Relaxed crystal structures

Sr2AuGa3 (P-6m2), relaxed in r2SCAN:
{"group": "P-6m2", "cell": {"a": 4.398, "c": 9.248}, "sites": [["Sr", "2g", 0, 0, 0.2432], ["Au", "1c", "1/3", "2/3", 0], ["Ga", "1d", "1/3", "2/3", 0.5], ["Ga", "1e", "2/3", "1/3", 0], ["Ga", "1f", "2/3", "1/3", 0.5]]}

SrAu2Si2 (I4/mmm), relaxed in r2SCAN:
{"group": "I4/mmm", "cell": {"a": 4.438, "c": 10.084}, "sites": [["Sr", "2a", 0, 0, 0], ["Au", "4d", 0, 0.5, 0.25], ["Si", "4e", 0, 0, 0.3821]]}

SrAu3Ga2 (P6/mmm), relaxed in r2SCAN:
{"group": "P6/mmm", "cell": {"a": 5.972, "c": 4.013}, "sites": [["Sr", "1a", 0, 0, 0], ["Ga", "2c", "1/3", "2/3", 0], ["Au", "3g", 0.5, 0, 0.5]]}

SrPd2AuGa2 (Cmmm), relaxed in r2SCAN:
{"group": "Cmmm", "cell": {"a": 5.674, "b": 10.186, "c": 3.984}, "sites": [["Sr", "2a", 0, 0, 0], ["Ga", "4i", 0, 0.3244, 0], ["Au", "2c", 0.5, 0, 0.5], ["Pd", "4f", 0.25, 0.25, 0.5]]}

SrPd2AuSi2 (Cmmm), relaxed in r2SCAN:
{"group": "Cmmm", "cell": {"a": 5.737, "b": 10.116, "c": 3.787}, "sites": [["Sr", "2a", 0, 0, 0], ["Si", "4i", 0, 0.3247, 0], ["Au", "2c", 0.5, 0, 0.5], ["Pd", "4f", 0.25, 0.25, 0.5]]}

SrPt2AuGa2 (Cmmm), relaxed in r2SCAN:
{"group": "Cmmm", "cell": {"a": 5.654, "b": 10.228, "c": 3.979}, "sites": [["Sr", "2a", 0, 0, 0], ["Ga", "4i", 0, 0.3233, 0], ["Au", "2c", 0.5, 0, 0.5], ["Pt", "4f", 0.25, 0.25, 0.5]]}

SrPd2AuAl2 (Cmmm), relaxed in r2SCAN:
{"group": "Cmmm", "cell": {"a": 5.701, "b": 10.194, "c": 3.943}, "sites": [["Sr", "2a", 0, 0, 0], ["Al", "4i", 0, 0.325, 0], ["Au", "2c", 0.5, 0, 0.5], ["Pd", "4f", 0.25, 0.25, 0.5]]}

SrPd2AuAl2 (Cmmm), relaxed in r2SCAN:
{"group": "Cmmm", "cell": {"a": 5.444, "b": 10.049, "c": 4.202}, "sites": [["Sr", "2a", 0, 0, 0], ["Pd", "4i", 0, 0.3063, 0], ["Au", "2c", 0.5, 0, 0.5], ["Al", "4f", 0.25, 0.25, 0.5]]}

Sr2Pd3Au3Ga4 (P6/mmm), relaxed in r2SCAN:
{"group": "P6/mmm", "cell": {"a": 5.84, "c": 7.98}, "sites": [["Sr", "2e", 0, 0, 0.2424], ["Ga", "4h", "1/3", "2/3", 0.2418], ["Pd", "3f", 0.5, 0, 0], ["Au", "3g", 0.5, 0, 0.5]]}

SrAu4Cd2 (I4/mmm), relaxed in r2SCAN:
{"group": "I4/mmm", "cell": {"a": 7.25, "c": 5.603}, "sites": [["Sr", "2a", 0, 0, 0], ["Cd", "4d", 0, 0.5, 0.25], ["Au", "8h", 0.3058, 0.3058, 0]]}

SrAu3Zn2 (P6/mmm), relaxed in r2SCAN:
{"group": "P6/mmm", "cell": {"a": 5.828, "c": 4.093}, "sites": [["Sr", "1a", 0, 0, 0], ["Zn", "2c", "1/3", "2/3", 0], ["Au", "3g", 0.5, 0, 0.5]]}

SrPd2AuGa2 (Imma), relaxed in r2SCAN:
{"group": "Imma", "cell": {"a": 7.617, "b": 10.198, "c": 5.909}, "sites": [["Sr", "4e", 0, 0.25, 0.7137], ["Pd", "8f", 0.2905, 0, 0], ["Au", "4c", 0.25, 0.25, 0.25], ["Ga", "8h", 0, 0.0722, 0.1952]]}

SrAu2Zn2 (I4/mmm), relaxed in r2SCAN:
{"group": "I4/mmm", "cell": {"a": 4.75, "c": 9.432}, "sites": [["Sr", "2a", 0, 0, 0], ["Au", "4d", 0, 0.5, 0.25], ["Zn", "4e", 0, 0, 0.3671]]}

SrPd2AuZn2 (Cmmm), relaxed in r2SCAN:
{"group": "Cmmm", "cell": {"a": 5.65, "b": 9.823, "c": 4.045}, "sites": [["Sr", "2a", 0, 0, 0], ["Zn", "4i", 0, 0.3259, 0], ["Au", "2c", 0.5, 0, 0.5], ["Pd", "4f", 0.25, 0.25, 0.5]]}

SrPd2AuZn2 (Imma), relaxed in r2SCAN:
{"group": "Imma", "cell": {"a": 8.103, "b": 9.81, "c": 5.657}, "sites": [["Sr", "4c", 0.25, 0.25, 0.25], ["Pd", "4a", 0, 0, 0], ["Pd", "4e", 0, 0.25, 0.7535], ["Au", "4b", 0, 0, 0.5], ["Zn", "8g", 0.25, 0.5875, 0.25]]}

SrPd2AuZn2 (Cmmm), relaxed in r2SCAN:
{"group": "Cmmm", "cell": {"a": 5.763, "b": 9.775, "c": 8.013}, "sites": [["Sr", "4k", 0, 0, 0.2414], ["Zn", "8n", 0, 0.3363, 0.2448], ["Pd", "2b", 0.5, 0, 0], ["Pd", "4e", 0.25, 0.25, 0], ["Pd", "2c", 0.5, 0, 0.5], ["Au", "4f", 0.25, 0.25, 0.5]]}
